Relaxed structures from a DFT study of Cu at the Σ5 (001) twist grain boundary in fcc Rh

They can include metastable forms and reference structures, such as a clean host or a free molecule. Learned potentials proposed many of the starting structures, and made any amorphous part.

A periodic cell (CuRh149), relaxed in r2SCAN with the first 20 atoms held:
150
Lattice="6.0093 6.0093 0 -6.0093 6.0093 0 -1.7949 2.9904 29.013" pbc="T T T"
Rh 1.199 3.612 0.053
Rh 1.199 9.621 0.053
Rh -1.803 6.61 1.849
Rh 4.206 6.611 1.849
Rh 0.623 1.818 2.097
Rh -0.586 4.186 2.097
Rh -4.228 5.393 2.096
Rh 1.781 5.392 2.096
Rh 0.623 7.827 2.097
Rh -3.02 9.035 2.098
Rh 2.989 9.035 2.098
Rh -0.586 10.195 2.097
Rh -1.814 4.178 28.816
Rh -4.18 5.386 28.814
Rh -3.021 7.82 28.818
Rh 2.988 7.82 28.818
Rh -5.389 9.029 28.817
Rh 0.62 9.029 28.817
Rh -1.814 10.187 28.816
Rh -4.18 11.394 28.814
Rh -1.205 2.39 3.915
Rh -2.399 4.82 3.918
Rh 3.61 4.821 3.917
Rh -0.011 6.011 3.918
Rh -3.594 7.205 3.918
Rh 2.415 7.205 3.917
Rh -1.205 8.4 3.915
Rh -0.011 12.02 3.918
Rh 1.204 3.605 3.955
Rh 1.204 9.614 3.955
Rh 0.602 1.794 5.83
Rh -0.606 4.206 5.83
Rh -4.201 5.415 5.835
Rh 1.808 5.413 5.835
Rh -1.8 6.607 5.832
Rh 4.209 6.607 5.831
Rh 0.602 7.802 5.83
Rh -2.995 9.009 5.83
Rh 3.014 9.01 5.83
Rh -0.606 10.216 5.83
Rh -1.193 2.399 7.728
Rh 1.199 3.603 7.736
Rh -2.406 4.799 7.732
Rh 0.003 6.005 7.733
Rh -3.595 7.214 7.734
Rh 2.413 7.214 7.733
Rh -1.19 8.41 7.73
Rh 1.199 9.613 7.736
Rh -2.407 10.809 7.732
Rh 0.003 12.016 7.732
Rh -0.596 4.207 9.637
Rh -4.206 5.407 9.636
Rh 1.808 5.406 9.635
Rh -1.8 6.596 9.63
Rh 4.208 6.6 9.63
Rh -5.396 7.807 9.635
Rh 0.615 7.806 9.635
Rh -3.007 9.012 9.633
Rh 3.002 9.013 9.634
Rh -0.595 10.222 9.634
Rh -1.198 2.396 11.513
Rh 1.212 3.615 11.549
Rh -2.412 4.806 11.548
Rh 0.017 6.001 11.545
Rh -3.603 7.196 11.546
Rh -1.196 8.41 11.506
Rh 1.213 9.621 11.546
Rh 2.413 7.186 11.557
Rh -2.409 10.822 11.553
Rh 0.015 12.014 11.551
Rh -0.621 4.186 13.361
Rh -1.776 6.624 13.366
Rh 4.249 6.622 13.395
Rh -5.417 7.839 13.369
Rh 0.592 7.824 13.358
Rh -2.978 8.995 13.363
Rh 3.023 8.982 13.369
Rh -0.616 10.193 13.359
Rh -4.2 5.41 13.598
Rh 1.825 5.409 13.617
Rh -1.22 2.397 15.422
Rh -1.198 8.414 15.414
Rh 1.229 7.182 15.649
Rh -3.633 9.62 15.648
Rh 0.002 10.861 15.638
Rh 0.017 4.826 15.652
Rh -2.423 5.983 15.656
Rh -4.792 7.193 15.661
Rh 2.372 9.63 15.654
Cu -2.443 11.967 15.655
Rh -1.801 4.185 17.467
Rh -4.213 5.401 17.508
Rh 1.81 5.409 17.506
Rh -0.599 6.625 17.465
Rh -2.993 7.816 17.469
Rh 3.013 7.813 17.466
Rh -5.425 9.008 17.466
Rh 0.581 9.014 17.459
Rh -1.805 10.201 17.472
Rh -0.619 12.627 17.465
Rh -1.203 2.4 19.38
Rh -0.008 4.801 19.377
Rh -2.394 6.009 19.38
Rh -4.812 7.217 19.378
Rh 1.202 7.216 19.379
Rh -1.198 8.408 19.382
Rh -3.602 9.607 19.377
Rh 2.401 9.609 19.384
Rh -0.015 10.814 19.379
Rh -2.398 12.02 19.376
Rh -1.8 4.206 21.276
Rh -4.204 5.398 21.276
Rh 1.801 5.407 21.28
Rh -0.598 6.614 21.279
Rh -3.012 7.799 21.275
Rh 3.006 7.804 21.279
Rh -5.409 9.016 21.28
Rh 0.599 9.016 21.282
Rh -1.81 10.212 21.279
Rh -0.594 12.616 21.282
Rh 0.006 4.804 23.183
Rh -2.402 5.999 23.182
Rh -4.808 7.211 23.183
Rh 1.201 7.213 23.182
Rh -7.215 8.409 23.177
Rh -1.209 8.409 23.18
Rh -3.606 9.609 23.179
Rh 2.405 9.61 23.181
Rh 0.007 10.812 23.182
Rh -2.402 12.009 23.182
Rh -1.792 4.203 25.082
Rh -4.206 5.411 25.082
Rh -0.601 6.605 25.08
Rh -3.001 7.799 25.08
Rh 3.01 7.8 25.079
Rh -5.415 9.006 25.085
Rh 0.595 9.006 25.084
Rh -1.794 10.212 25.081
Rh -4.207 11.422 25.081
Rh -0.6 12.613 25.079
Rh 0 4.814 26.997
Rh -2.388 6.007 26.996
Rh -4.818 7.201 26.996
Rh 1.192 7.201 26.997
Rh -7.205 8.393 26.998
Rh -1.195 8.394 26.996
Rh -3.602 9.609 26.959
Rh 2.407 9.608 26.958
Rh 0 10.824 26.997
Rh -2.388 12.016 26.996

A periodic cell (CuRh149), relaxed in r2SCAN with the first 20 atoms held:
150
Lattice="6.0093 6.0093 0 -6.0093 6.0093 0 -1.7949 2.9904 29.013" pbc="T T T"
Rh 1.199 3.612 0.053
Rh 1.199 9.621 0.053
Rh -1.803 6.61 1.849
Rh 4.206 6.611 1.849
Rh 0.623 1.818 2.097
Rh -0.586 4.186 2.097
Rh -4.228 5.393 2.096
Rh 1.781 5.392 2.096
Rh 0.623 7.827 2.097
Rh -3.02 9.035 2.098
Rh 2.989 9.035 2.098
Rh -0.586 10.195 2.097
Rh -1.814 4.178 28.816
Rh -4.18 5.386 28.814
Rh -3.021 7.82 28.818
Rh 2.988 7.82 28.818
Rh -5.389 9.029 28.817
Rh 0.62 9.029 28.817
Rh -1.814 10.187 28.816
Rh -4.18 11.394 28.814
Rh -1.207 2.391 3.913
Rh -2.401 4.821 3.917
Rh 3.608 4.823 3.918
Rh -0.014 6.011 3.918
Rh -3.595 7.206 3.917
Rh 2.412 7.207 3.918
Rh -1.207 8.401 3.913
Rh -0.013 12.022 3.917
Rh 1.204 3.606 3.956
Rh 1.202 9.616 3.954
Rh 0.6 1.796 5.829
Rh -0.61 4.208 5.83
Rh -4.206 5.416 5.835
Rh 1.804 5.417 5.835
Rh -1.804 6.609 5.829
Rh 4.206 6.611 5.831
Rh 0.597 7.805 5.83
Rh -2.997 9.012 5.829
Rh 3.009 9.012 5.829
Rh -0.61 10.22 5.828
Rh -1.198 2.404 7.726
Rh 1.195 3.606 7.735
Rh -2.414 4.8 7.732
Rh -0.004 6.009 7.732
Rh -3.598 7.216 7.733
Rh 2.407 7.219 7.733
Rh -1.198 8.414 7.727
Rh 1.19 9.618 7.736
Rh -2.411 10.814 7.731
Rh -0.001 12.023 7.733
Rh -0.601 4.217 9.633
Rh -4.21 5.411 9.627
Rh 1.8 5.411 9.635
Rh -1.808 6.607 9.627
Rh 4.2 6.603 9.628
Rh -5.406 7.811 9.633
Rh 0.608 7.81 9.633
Rh -3.017 9.02 9.633
Rh 2.997 9.019 9.633
Rh -0.602 10.223 9.633
Rh -1.206 2.405 11.507
Rh -2.414 4.812 11.54
Rh -3.609 7.201 11.54
Rh -1.206 8.415 11.507
Rh 1.199 9.627 11.542
Rh -2.426 10.821 11.549
Rh 0.006 12.021 11.54
Rh 1.2 3.628 11.552
Rh 0.019 6.012 11.55
Rh 2.4 7.191 11.55
Rh -0.632 4.204 13.37
Rh -1.782 6.627 13.356
Rh 4.229 6.619 13.37
Rh -5.427 7.842 13.357
Rh 0.591 7.844 13.371
Rh -3 8.988 13.368
Rh 3.018 8.99 13.354
Rh -0.63 10.204 13.356
Rh -4.209 5.41 13.597
Cu 1.801 5.408 13.619
Rh -1.2 2.396 15.41
Rh -1.201 8.405 15.413
Rh 0.02 4.822 15.647
Rh -2.418 5.986 15.65
Rh -4.79 7.185 15.645
Rh 1.225 7.184 15.642
Rh -3.627 9.626 15.644
Rh 2.389 9.624 15.648
Rh -2.419 11.988 15.645
Rh 0.019 10.823 15.652
Rh -1.796 4.188 17.465
Rh -4.205 5.4 17.503
Rh 1.805 5.4 17.504
Rh -0.6 6.616 17.464
Rh -2.993 7.811 17.467
Rh 3.02 7.806 17.464
Rh -5.419 9.004 17.465
Rh 0.594 8.999 17.468
Rh -1.801 10.193 17.464
Rh -0.604 12.622 17.465
Rh -1.199 2.396 19.384
Rh -0.008 4.8 19.381
Rh -2.396 6.008 19.377
Rh -4.812 7.208 19.379
Rh 1.203 7.211 19.384
Rh -1.199 8.405 19.384
Rh -3.603 9.598 19.382
Rh 2.412 9.601 19.378
Rh -0.005 10.803 19.377
Rh -2.393 12.012 19.381
Rh -1.805 4.2 21.281
Rh -4.204 5.401 21.281
Rh 1.805 5.401 21.282
Rh -0.593 6.604 21.283
Rh -3.003 7.799 21.28
Rh 3.008 7.799 21.279
Rh -5.408 9.011 21.279
Rh 0.603 9.011 21.28
Rh -1.805 10.208 21.279
Rh -0.594 12.611 21.285
Rh 0.008 4.801 23.183
Rh -2.401 5.997 23.183
Rh -4.805 7.21 23.183
Rh 1.205 7.21 23.183
Rh -7.215 8.405 23.18
Rh -1.205 8.405 23.18
Rh -3.604 9.607 23.18
Rh 2.406 9.607 23.18
Rh 0.009 10.809 23.183
Rh -2.4 12.005 23.183
Rh -1.791 4.2 25.082
Rh -4.206 5.409 25.082
Rh -0.599 6.603 25.081
Rh -2.999 7.798 25.08
Rh 3.009 7.798 25.081
Rh -5.413 9.004 25.083
Rh 0.596 9.004 25.082
Rh -1.791 10.21 25.083
Rh -4.206 11.418 25.082
Rh -0.599 12.613 25.08
Rh 0 4.814 26.997
Rh -2.388 6.006 26.996
Rh -4.817 7.2 26.997
Rh 1.192 7.2 26.997
Rh -7.204 8.393 26.998
Rh -1.195 8.393 26.998
Rh -3.601 9.607 26.959
Rh 2.407 9.607 26.959
Rh 0.001 10.823 26.997
Rh -2.387 12.016 26.996

A slab (CuRh149), relaxed in r2SCAN with the first 20 atoms held:
150
Lattice="6.0093 6.0093 0 -6.0093 6.0093 0 0 0 39.71" pbc="T T F"
Rh 0.605 3.029 19.661
Rh -1.831 4.188 19.656
Rh 4.178 4.187 19.656
Rh -4.195 5.39 19.652
Rh 1.814 5.39 19.652
Rh -3.036 7.826 19.664
Rh 2.973 7.825 19.664
Rh 0.605 9.038 19.661
Rh -0.605 6.606 19.913
Rh 5.404 6.606 19.913
Rh -3.582 3.59 21.702
Rh 2.427 3.589 21.702
Rh -1.147 4.804 21.945
Rh -2.357 7.175 21.948
Rh 3.652 7.175 21.948
Rh -1.147 10.813 21.945
Rh 0.012 2.368 21.956
Rh -4.791 6.016 21.954
Rh 1.218 6.016 21.954
Rh 0.012 8.377 21.956
Rh 1.191 1.201 6.501
Rh -1.217 2.397 6.503
Rh 2.389 3.608 6.505
Rh -0.008 4.8 6.492
Rh -2.408 6.015 6.503
Rh 3.6 6.012 6.494
Cu 1.192 7.21 6.496
Rh -1.216 8.41 6.494
Rh 2.391 9.621 6.492
Rh -0.006 10.813 6.505
Rh 0.588 3.01 8.316
Rh -1.813 4.206 8.31
Rh 4.196 4.206 8.312
Rh -4.213 5.402 8.316
Rh 1.788 5.413 8.312
Rh -0.604 6.61 8.313
Rh 5.392 6.608 8.317
Rh -3.008 7.814 8.317
Rh 2.987 7.811 8.313
Rh 0.595 9.007 8.312
Rh 1.191 1.2 10.211
Rh -1.21 2.407 10.22
Rh 2.396 3.603 10.218
Rh -0.011 4.811 10.219
Rh -2.415 6.007 10.22
Rh 3.592 6.01 10.219
Rh 1.191 7.209 10.214
Rh -1.207 8.412 10.218
Rh 2.393 9.61 10.218
Rh -0.014 10.818 10.22
Rh 0.583 3.001 12.122
Rh -1.812 4.206 12.129
Rh 4.197 4.206 12.128
Rh -4.21 5.412 12.122
Rh 1.791 5.407 12.126
Rh -0.613 6.612 12.13
Rh 5.401 6.602 12.126
Rh -3.018 7.818 12.121
Rh 2.996 7.808 12.126
Rh 0.592 9.016 12.126
Rh 1.192 1.207 14.024
Rh -1.217 2.401 14.025
Rh 2.392 3.605 14.022
Rh -0.005 4.807 14.024
Rh -2.415 6.004 14.025
Rh 3.596 6.001 14.024
Rh 1.192 7.217 14.025
Rh -1.219 8.413 14.024
Rh 2.394 9.615 14.021
Rh -0.003 10.817 14.025
Rh 0.582 3.001 15.923
Rh -1.805 4.207 15.924
Rh 4.204 4.207 15.925
Rh -4.218 5.416 15.924
Rh 1.79 5.416 15.923
Rh -0.612 6.611 15.921
Rh 5.398 6.61 15.923
Rh -3.013 7.805 15.924
Rh 2.997 7.803 15.923
Rh 0.583 9.011 15.922
Rh 1.179 1.198 17.842
Rh -1.208 2.391 17.839
Rh 2.393 3.604 17.8
Rh -0.014 4.82 17.837
Rh -2.4 6.013 17.838
Rh 3.609 6.014 17.839
Rh 1.179 7.207 17.842
Rh -1.208 8.399 17.84
Rh 2.392 9.612 17.801
Rh -0.014 10.828 17.836
Rh -0.57 0.582 23.809
Rh -1.785 2.991 23.771
Rh 0.644 4.186 23.772
Rh -2.977 5.38 23.77
Rh 3.033 5.38 23.77
Rh -0.57 6.592 23.809
Rh -4.171 7.808 23.774
Rh 1.838 7.809 23.774
Rh -1.785 9.001 23.771
Rh 0.644 10.196 23.771
Rh 0.032 2.395 25.685
Rh -3.574 3.589 25.685
Rh 2.436 3.589 25.685
Rh -1.173 4.783 25.685
Rh -4.769 5.99 25.685
Rh 1.241 5.99 25.685
Rh -2.38 7.196 25.685
Rh 3.63 7.196 25.685
Rh 0.032 8.404 25.685
Rh -1.173 10.792 25.684
Rh -0.57 0.584 27.584
Rh -1.772 2.982 27.58
Rh 0.632 4.196 27.58
Rh -2.968 5.391 27.581
Rh 3.041 5.391 27.581
Rh -0.57 6.593 27.584
Rh -4.181 7.795 27.581
Rh 1.828 7.795 27.581
Rh -1.772 8.991 27.58
Rh 0.632 10.205 27.581
Rh 0.031 2.387 29.492
Rh -3.575 3.589 29.488
Rh 2.435 3.589 29.488
Rh -1.171 4.79 29.492
Rh -4.776 5.992 29.493
Rh 1.234 5.992 29.492
Rh -2.374 7.194 29.493
Rh 3.636 7.194 29.493
Rh 0.031 8.397 29.492
Rh -1.171 10.799 29.492
Rh -0.57 0.584 31.398
Rh -1.772 2.989 31.396
Rh 0.632 4.188 31.396
Rh -2.975 5.391 31.396
Rh 3.034 5.391 31.396
Rh -0.57 6.593 31.398
Rh -4.174 7.795 31.396
Rh 1.835 7.795 31.396
Rh -1.772 8.998 31.396
Rh 0.632 10.198 31.396
Rh 0.031 2.387 33.218
Rh -3.575 3.589 33.219
Rh 2.435 3.589 33.218
Rh -1.171 4.79 33.218
Rh -4.777 5.992 33.218
Rh 1.232 5.992 33.218
Rh -2.372 7.195 33.218
Rh 3.637 7.195 33.218
Rh 0.031 8.396 33.218
Rh -1.171 10.8 33.218

A slab (CuRh149), relaxed in r2SCAN with the first 20 atoms held:
150
Lattice="6.0093 6.0093 0 -6.0093 6.0093 0 0 0 39.71" pbc="T T F"
Rh 0.605 3.029 19.661
Rh -1.831 4.188 19.656
Rh 4.178 4.187 19.656
Rh -4.195 5.39 19.652
Rh 1.814 5.39 19.652
Rh -3.036 7.826 19.664
Rh 2.973 7.825 19.664
Rh 0.605 9.038 19.661
Rh -0.605 6.606 19.913
Rh 5.404 6.606 19.913
Rh -3.582 3.59 21.702
Rh 2.427 3.589 21.702
Rh -1.147 4.804 21.945
Rh -2.357 7.175 21.948
Rh 3.652 7.175 21.948
Rh -1.147 10.813 21.945
Rh 0.012 2.368 21.956
Rh -4.791 6.016 21.954
Rh 1.218 6.016 21.954
Rh 0.012 8.377 21.956
Rh 1.193 1.203 6.487
Rh -1.21 2.405 6.487
Rh 2.396 3.607 6.488
Rh -0.008 4.809 6.487
Rh -2.411 6.011 6.487
Rh 3.598 6.011 6.487
Rh 1.193 7.212 6.487
Rh -1.21 8.414 6.487
Rh 2.396 9.616 6.488
Rh -0.008 10.818 6.487
Rh 0.593 3.006 8.309
Rh -1.811 4.208 8.309
Rh 4.198 4.208 8.309
Rh -4.215 5.409 8.309
Rh 1.795 5.409 8.309
Rh -0.609 6.612 8.309
Rh 5.4 6.611 8.309
Rh -3.013 7.813 8.309
Rh 2.997 7.813 8.309
Rh 0.593 9.015 8.309
Rh 1.193 1.202 10.216
Rh -1.209 2.405 10.216
Rh 2.395 3.607 10.215
Rh -0.009 4.808 10.216
Rh -2.411 6.012 10.216
Rh 3.598 6.012 10.216
Rh 1.193 7.211 10.216
Rh -1.209 8.414 10.216
Rh 2.396 9.616 10.215
Rh -0.009 10.818 10.216
Rh 0.592 3.006 12.125
Rh -1.811 4.207 12.125
Rh 4.199 4.207 12.124
Rh -4.215 5.41 12.124
Rh 1.794 5.41 12.124
Rh -0.609 6.611 12.129
Rh 5.4 6.611 12.129
Rh -3.013 7.812 12.124
Rh 2.996 7.812 12.124
Rh 0.592 9.015 12.125
Rh 1.193 1.209 14.023
Rh -1.216 2.404 14.024
Rh 2.395 3.606 14.021
Rh -0.003 4.809 14.024
Rh -2.413 6.003 14.024
Rh 3.597 6.003 14.024
Rh 1.193 7.218 14.023
Rh -1.216 8.413 14.024
Rh 2.395 9.616 14.02
Rh -0.003 10.818 14.024
Rh 0.583 3.002 15.922
Rh -1.804 4.208 15.921
Rh 4.205 4.208 15.922
Rh -4.217 5.417 15.923
Rh 1.792 5.417 15.923
Rh -0.611 6.611 15.922
Rh 5.399 6.611 15.921
Rh -3.012 7.805 15.923
Rh 2.998 7.805 15.923
Rh 0.583 9.012 15.922
Rh 1.18 1.198 17.841
Rh -1.208 2.392 17.84
Rh 2.393 3.604 17.8
Rh -0.014 4.82 17.837
Rh -2.4 6.014 17.839
Rh 3.61 6.014 17.839
Rh 1.18 7.207 17.841
Rh -1.208 8.401 17.84
Rh 2.393 9.613 17.8
Rh -0.014 10.829 17.837
Rh -0.571 0.582 23.811
Rh -1.784 2.992 23.77
Rh 0.644 4.186 23.773
Rh -2.977 5.38 23.772
Rh 3.032 5.381 23.769
Rh -0.571 6.592 23.809
Rh -4.171 7.807 23.772
Rh 1.838 7.809 23.775
Rh -1.785 9.001 23.772
Rh 0.643 10.195 23.77
Rh 0.038 2.391 25.689
Rh -3.574 3.589 25.681
Rh 2.435 3.589 25.682
Rh -1.172 4.782 25.686
Rh -4.773 5.984 25.689
Rh 1.241 5.992 25.686
Rh -2.381 7.195 25.686
Rh 3.633 7.203 25.69
Rh 0.03 8.405 25.686
Rh -1.18 10.796 25.689
Rh -0.57 0.584 27.582
Rh -1.773 2.985 27.584
Rh 0.632 4.195 27.58
Rh -2.97 5.392 27.58
Rh 3.037 5.391 27.584
Rh -0.57 6.594 27.59
Rh -4.179 7.797 27.584
Rh 1.828 7.796 27.58
Rh -1.773 8.992 27.58
Rh 0.632 10.202 27.584
Rh 0.032 2.387 29.492
Rh -3.575 3.589 29.489
Rh 2.434 3.589 29.489
Rh -1.174 4.788 29.488
Rh -4.777 5.991 29.492
Rh 1.235 5.991 29.489
Rh -2.377 7.196 29.489
Rh 3.636 7.196 29.492
Rh 0.032 8.399 29.488
Rh -1.173 10.801 29.492
Cu -0.571 6.594 31.34
Rh -0.571 0.584 31.399
Rh -1.771 2.994 31.399
Rh 0.62 4.198 31.387
Rh -2.967 5.403 31.389
Rh 3.029 5.393 31.4
Rh -4.171 7.794 31.4
Rh 1.825 7.784 31.389
Rh -1.762 8.99 31.388
Rh 0.63 10.193 31.399
Rh 0.036 2.398 33.217
Rh -3.576 3.589 33.214
Rh 2.434 3.589 33.213
Rh -1.161 4.831 33.192
Rh -4.768 5.986 33.217
Rh 1.192 6.003 33.193
Rh -2.334 7.185 33.193
Rh 3.627 7.202 33.217
Rh 0.019 8.357 33.192
Rh -1.178 10.79 33.217

A slab (CuRh150), relaxed in r2SCAN with the first 20 atoms held:
151
Lattice="6.0093 6.0093 0 -6.0093 6.0093 0 0 0 39.71" pbc="T T F"
Rh 0.605 3.029 19.661
Rh -1.831 4.188 19.656
Rh 4.178 4.187 19.656
Rh -4.195 5.39 19.652
Rh 1.814 5.39 19.652
Rh -3.036 7.826 19.664
Rh 2.973 7.825 19.664
Rh 0.605 9.038 19.661
Rh -0.605 6.606 19.913
Rh 5.404 6.606 19.913
Rh -3.582 3.59 21.702
Rh 2.427 3.589 21.702
Rh -1.147 4.804 21.945
Rh -2.357 7.175 21.948
Rh 3.652 7.175 21.948
Rh -1.147 10.813 21.945
Rh 0.012 2.368 21.956
Rh -4.791 6.016 21.954
Rh 1.218 6.016 21.954
Rh 0.012 8.377 21.956
Rh 1.191 1.201 6.487
Rh -1.212 2.403 6.487
Rh 2.393 3.605 6.488
Rh -0.01 4.807 6.487
Rh -2.413 6.009 6.487
Rh 3.596 6.009 6.487
Rh 1.191 7.21 6.487
Rh -1.212 8.412 6.487
Rh 2.394 9.614 6.488
Rh -0.01 10.816 6.487
Rh 0.591 3.004 8.309
Rh -1.813 4.206 8.309
Rh 4.196 4.206 8.309
Rh -4.217 5.408 8.309
Rh 1.793 5.408 8.309
Rh -0.611 6.61 8.309
Rh 5.398 6.61 8.309
Rh -3.015 7.812 8.309
Rh 2.995 7.812 8.309
Rh 0.591 9.013 8.309
Rh 1.191 1.2 10.216
Rh -1.211 2.403 10.216
Rh 2.394 3.605 10.214
Rh -0.011 4.807 10.216
Rh -2.413 6.01 10.216
Rh 3.596 6.01 10.216
Rh 1.191 7.209 10.216
Rh -1.211 8.413 10.216
Rh 2.393 9.614 10.214
Rh -0.011 10.816 10.216
Rh 0.59 3.004 12.124
Rh -1.812 4.206 12.124
Rh 4.197 4.206 12.124
Rh -4.217 5.409 12.124
Rh 1.793 5.409 12.124
Rh -0.611 6.61 12.129
Rh 5.398 6.61 12.129
Rh -3.015 7.811 12.124
Rh 2.995 7.811 12.124
Rh 0.59 9.013 12.125
Rh 1.192 1.207 14.023
Rh -1.218 2.403 14.024
Rh 2.393 3.605 14.02
Rh -0.004 4.808 14.024
Rh -2.414 6.002 14.024
Rh 3.595 6.002 14.023
Rh 1.192 7.217 14.023
Rh -1.218 8.412 14.024
Rh 2.393 9.614 14.02
Rh -0.004 10.817 14.024
Rh 0.582 3.001 15.922
Rh -1.805 4.207 15.921
Rh 4.204 4.207 15.921
Rh -4.219 5.416 15.923
Rh 1.791 5.416 15.923
Rh -0.612 6.61 15.921
Rh 5.398 6.61 15.921
Rh -3.013 7.804 15.923
Rh 2.997 7.804 15.923
Rh 0.582 9.011 15.922
Rh 1.179 1.198 17.841
Rh -1.208 2.391 17.84
Rh 2.392 3.603 17.8
Rh -0.014 4.819 17.837
Rh -2.4 6.013 17.838
Rh 3.609 6.013 17.838
Rh 1.179 7.207 17.841
Rh -1.208 8.4 17.839
Rh 2.393 9.613 17.8
Rh -0.014 10.829 17.837
Rh -0.569 0.582 23.81
Rh -1.784 2.99 23.772
Rh 0.644 4.186 23.772
Rh -2.977 5.379 23.77
Rh 3.033 5.38 23.771
Rh -0.571 6.592 23.81
Rh -4.171 7.808 23.774
Rh 1.838 7.809 23.774
Rh -1.784 9.002 23.771
Rh 0.644 10.195 23.773
Rh 0.032 2.395 25.685
Rh -3.573 3.589 25.686
Rh 2.435 3.588 25.685
Rh -1.172 4.784 25.685
Rh -4.768 5.991 25.685
Rh 1.241 5.99 25.684
Rh -2.379 7.196 25.688
Rh 3.63 7.196 25.688
Rh 0.032 8.403 25.685
Rh -1.174 10.792 25.685
Rh -0.57 0.585 27.584
Rh -1.77 2.981 27.582
Rh 0.632 4.196 27.583
Rh -2.967 5.392 27.582
Rh 3.04 5.392 27.582
Rh -0.57 6.592 27.586
Rh -4.181 7.796 27.582
Rh 1.829 7.794 27.581
Rh -1.773 8.99 27.581
Rh 0.633 10.205 27.582
Rh 0.031 2.391 29.499
Rh -3.571 3.597 29.482
Rh 2.432 3.588 29.494
Rh -1.167 4.79 29.499
Rh -4.783 5.995 29.486
Rh 1.234 5.989 29.499
Rh -2.373 7.194 29.493
Rh 3.636 7.195 29.493
Rh 0.039 8.394 29.486
Rh -1.174 10.792 29.485
Rh -0.569 0.584 31.399
Rh -1.777 2.987 31.4
Rh 0.632 4.188 31.413
Rh -2.974 5.39 31.398
Rh 3.04 5.393 31.4
Rh -0.572 6.599 31.402
Rh -4.171 7.79 31.4
Rh 1.834 7.795 31.397
Rh -1.772 9 31.397
Rh 0.632 10.198 31.391
Rh 0.022 2.359 33.231
Rh -3.583 3.591 33.221
Rh 2.463 3.579 33.232
Rh -1.199 4.8 33.231
Rh -4.779 5.984 33.22
Rh 1.243 6.021 33.231
Rh -2.372 7.195 33.222
Rh 3.637 7.195 33.221
Rh 0.033 8.405 33.22
Rh -1.162 10.797 33.22
Cu 0.632 4.19 34.841
